Relaxed crystal structures

CdZnO2 (I-42d), relaxed in r2SCAN:
{"group": "I-42d", "cell": {"a": 4.87, "c": 9.327}, "sites": [["Cd", "4a", 0, 0, 0], ["Zn", "4b", 0, 0, 0.5], ["O", "8d", 0.2898, 0.25, 0.125]]}

CdZnO2 (R-3m), relaxed in r2SCAN:
{"group": "R-3m", "cell": {"a": 3.159, "c": 15.704}, "sites": [["Cd", "3a", 0, 0, 0], ["Zn", "3b", 0, 0, 0.5], ["O", "6c", 0, 0, 0.2408]]}

CdZnO2 (R-3m), relaxed in r2SCAN:
{"group": "R-3m", "cell": {"a": 3.466, "c": 17.468}, "sites": [["Zn", "3a", 0, 0, 0], ["Cd", "3b", 0, 0, 0.5], ["O", "6c", 0, 0, 0.1]]}

HgCdTe2 (C2/m), relaxed in r2SCAN:
{"group": "C2/m", "cell": {"a": 8.214, "b": 4.323, "c": 7.238, "beta": 80.89}, "sites": [["Hg", "2a", 0, 0, 0], ["Cd", "2d", 0, 0.5, 0.5], ["Te", "4i", 0.1842, 0, 0.2743]]}

HgCdO2 (I-42d), relaxed in r2SCAN:
{"group": "I-42d", "cell": {"a": 5.138, "c": 10.311}, "sites": [["Cd", "4a", 0, 0, 0], ["Hg", "4b", 0, 0, 0.5], ["O", "8d", 0.2374, 0.25, 0.125]]}

CdZnTe2 (C2/m), relaxed in r2SCAN:
{"group": "C2/m", "cell": {"a": 7.288, "b": 4.27, "c": 7.199, "beta": 72.38}, "sites": [["Zn", "2a", 0, 0, 0], ["Cd", "2d", 0, 0.5, 0.5], ["Te", "4i", 0.216, 0, 0.2362]]}
